Relaxed surfaces of V3Ni13Zn2 (Cmmm)

Miller indices refer to the conventional cell with roughly a = 3.5 Å, b = 31.9 Å, c = 3.5 Å. A slab's termination, or an adsorbate's site, needn't be the most stable one. Unless it was free, the lattice is the bulk crystal's, which may come from another functional.

A (010) slab (26 Ni, 6 V and 4 Zn atoms, net moment 0.6 μB), relaxed in r2SCAN:
36
Lattice="3.4966 0 0 0 3.5361 0 0 0 44.7815" pbc="T T F"
Zn 0 0 7.322
Ni 1.748 1.768 7.412
Ni 1.748 0 9.141
Ni 0 1.768 9.145
Ni 0 0 10.818
V 1.748 1.768 10.875
Ni 1.748 0 12.627
Ni 0 1.768 12.624
V 0 0 14.396
Ni 1.748 1.768 14.396
Ni 1.748 0 16.157
Ni 0 1.768 16.162
V 1.748 1.768 17.922
Ni 0 0 17.958
Ni 1.748 0 19.65
Ni 0 1.768 19.64
Zn 0 0 21.417
Ni 1.748 1.768 21.508
Ni 1.748 0 23.273
Zn 0 1.768 23.365
Ni 0 0 25.141
Ni 1.748 1.768 25.132
Ni 0 1.768 26.823
V 1.748 0 26.859
Ni 0 0 28.62
Ni 1.748 1.768 28.624
Ni 1.748 0 30.386
V 0 1.768 30.386
Ni 0 0 32.158
Ni 1.748 1.768 32.154
V 1.748 0 33.906
Ni 0 1.768 33.963
Ni 0 0 35.636
Ni 1.748 1.768 35.641
Ni 1.748 0 37.369
Zn 0 1.768 37.46
